Relaxed surfaces of CaHg2O2 (C2/m)

Miller indices refer to the conventional cell with roughly a = 6.1 Å, b = 3.6 Å, c = 8.5 Å, beta = 85.6°. A slab's termination, or an adsorbate's site, needn't be the most stable one. Unless it was free, the lattice is the bulk crystal's, which may come from another functional.

A (11-1) slab (6 Ca, 12 Hg and 12 O atoms), relaxed in r2SCAN:
30
Lattice="3.5279 0 0 -2.2544 9.0957 0 0 0 30.3491" pbc="T T F"
O -1.08 6.165 7.795
Hg -1.782 8.049 7.839
Hg 3.101 1.352 8.131
Ca 0.662 4.746 8.175
O 2.397 3.225 8.467
O 0.605 4.913 10.461
Hg -0.178 6.776 10.688
Ca 2.337 3.414 10.899
Hg 1.212 0.068 11.074
O 0.537 1.947 11.371
O 2.302 3.715 13.254
Hg 1.577 5.583 13.542
Ca 0.507 2.234 13.749
Hg 0.702 7.972 13.947
O 2.239 0.747 14.237
O 0.478 2.538 16.112
Hg -0.239 4.409 16.402
Ca 2.21 1.051 16.6
Hg -1.114 6.798 16.807
O -1.839 8.666 17.096
O 2.18 1.339 18.978
Hg 1.505 3.217 19.275
Ca -1.875 8.967 19.45
Hg 0.641 5.605 19.661
O -0.142 7.468 19.888
O 0.32 0.06 21.882
Hg -0.384 1.933 22.218
Ca -0.199 7.635 22.174
Hg 2.244 4.332 22.51
O 1.543 6.215 22.554

A (100) slab (6 Ca, 12 Hg and 12 O atoms), relaxed in r2SCAN:
30
Lattice="3.5914 0 0 0 8.4531 0 0 0 32.383" pbc="T T F"
O 0 2.574 7.641
Hg 0 0.655 8.129
Ca 1.796 3.526 8.636
Hg 0 6.692 8.981
O 0 4.781 9.64
O 1.796 2.417 10.609
Hg 1.796 0.503 11.227
Ca 0 3.53 11.652
Hg 1.796 6.524 12.049
O 1.796 4.636 12.763
O 0 2.198 13.576
Hg 0 0.297 14.26
Ca 1.796 3.3 14.68
Hg 0 6.308 15.09
O 0 4.41 15.79
O 1.796 1.96 16.593
Hg 1.796 0.062 17.293
Ca 0 3.07 17.703
Hg 1.796 6.074 18.123
O 1.796 4.172 18.807
O 0 1.734 19.62
Hg 0 8.299 20.334
Ca 1.796 2.84 20.731
Hg 0 5.867 21.156
O 0 3.953 21.774
O 1.796 1.589 22.743
Hg 1.796 8.131 23.402
Ca 0 2.844 23.747
Hg 1.796 5.715 24.254
O 1.796 3.796 24.742

A (203) slab (7 Ca, 14 Hg and 14 O atoms), relaxed in r2SCAN with the first 15 atoms held:
35
Lattice="3.5914 0 0 -1.7957 11.9461 0 0 0 31.9047" pbc="T T F"
O 0 3.122 13.691
Hg 0 9.083 13.682
Ca 1.796 1.559 13.81
Hg 1.796 5.981 13.938
O 1.796 11.942 13.928
O 1.796 5.274 15.834
Hg 1.796 11.235 15.825
Ca 0 3.711 15.952
O 1.796 2.148 16.071
Hg 0 8.133 16.08
Hg 1.796 1.441 17.967
O 0 7.426 17.977
Ca 1.796 5.863 18.095
O 0 4.3 18.213
Hg 1.796 10.285 18.223
Hg -0.014 0.665 8.747
O 1.798 10.647 9.307
Ca 0.004 9.156 9.619
O 1.799 7.761 9.739
Hg 1.783 2.552 9.818
O 1.795 1.025 11.484
Hg 1.8 6.862 11.513
Hg -0.007 3.623 11.696
Ca 1.796 11.388 11.687
O 0.001 9.861 11.813
O 1.795 9.507 20.092
Hg 0.007 3.799 20.209
Ca -0.001 7.98 20.218
Hg 1.791 0.56 20.391
O 1.796 6.397 20.421
Hg 1.808 4.87 22.087
O -0.003 11.607 22.165
Ca 1.792 10.212 22.286
O -0.002 8.721 22.598
Hg 0.014 6.757 23.158

A (111) slab (6 Ca, 12 Hg and 12 O atoms), relaxed in r2SCAN:
30
Lattice="3.5279 0 0 -2.3826 8.87 0 0 0 32.3937" pbc="T T F"
O 2.125 4.17 7.67
Hg 2.229 2.231 8.157
Ca 0.37 4.992 8.902
Hg 0.118 8.745 9.212
O 0.382 6.97 10.178
O 2.076 4.47 10.445
Hg -0.638 2.907 11.401
Ca -1.385 6.354 11.722
Hg 0.326 0.827 12.512
O 0.355 5.563 13.122
O -1.339 8.037 13.382
Hg 1.134 3.972 14.101
Ca 0.374 7.281 14.741
Hg 2.027 1.884 15.337
O -1.421 6.499 16.106
O 2.736 0.242 16.288
Hg -0.712 4.858 17.057
Ca -1.441 8.331 17.652
Hg 0.181 2.77 18.293
O 0.271 7.575 19.012
O 0.96 1.179 19.272
Hg 0.989 5.915 19.881
Ca 2.7 0.388 20.672
Hg 1.953 3.834 20.992
O 2.767 2.272 21.949
O -1.449 8.642 22.216
Hg -1.185 6.867 23.182
Ca 0.945 1.75 23.492
Hg -0.914 4.511 24.237
O 2.718 2.572 24.724

A (101) slab (6 Ca, 12 Hg and 12 O atoms), relaxed in r2SCAN:
30
Lattice="3.5914 0 0 0 10.0257 0 0 0 30.7508" pbc="T T F"
Hg 0 0.038 8.533
O 0 5.178 8.889
Ca 1.796 6.576 9.071
O 0 8.063 9.067
Hg 1.796 1.358 10.208
Hg 0 3.896 10.39
O 1.796 6.834 11.36
Ca 0 8.356 11.535
O 1.796 9.926 11.777
Hg 0 2.488 12.583
Hg 1.796 5.664 13.011
O 0 8.387 13.888
Ca 1.796 9.936 14.104
O 0 1.481 14.334
Hg 1.796 4.195 15.14
Hg 0 7.316 15.611
O 1.796 0.004 16.417
Ca 0 1.575 16.647
O 1.796 3.124 16.863
Hg 0 5.847 17.74
Hg 1.796 9.023 18.168
O 0 1.585 18.973
Ca 1.796 3.155 19.216
O 0 4.677 19.39
Hg 1.796 7.615 20.361
Hg 0 0.127 20.543
O 1.796 3.448 21.684
Ca 0 4.935 21.68
O 1.796 6.333 21.862
Hg 1.796 1.448 22.218

A (201) slab (6 Ca, 12 Hg and 12 O atoms), relaxed in r2SCAN:
30
Lattice="3.5914 0 0 -1.7957 8.7615 0 0 0 30.9491" pbc="T T F"
O 1.809 3.378 7.605
Hg 1.295 7.906 7.749
Ca 0.018 4.636 8.235
Hg 1.879 1.671 8.603
O 1.834 6.113 8.721
Hg 0.008 8.581 10.439
O -0.003 4.235 10.474
Ca 1.792 5.627 11.093
Hg 0.008 2.638 11.712
O -0.014 7.052 11.772
Hg 0.01 0.639 13.342
O 1.794 5.033 13.353
Ca -0.001 6.446 14.022
Hg 1.794 3.486 14.659
O 1.795 7.875 14.672
Hg 1.797 1.489 16.29
O 0 5.862 16.278
Ca 1.797 7.291 16.927
Hg -0.01 4.336 17.607
O 0.002 8.703 17.596
Hg -0.008 2.337 19.237
O 1.81 6.684 19.178
Ca 0.004 8.109 19.856
O 0.003 0.74 20.475
Hg 1.787 5.156 20.51
O -0.038 7.624 22.228
Hg 1.713 3.304 22.347
Ca -0.018 0.339 22.715
Hg 0.501 5.831 23.2
O 1.782 1.597 23.344
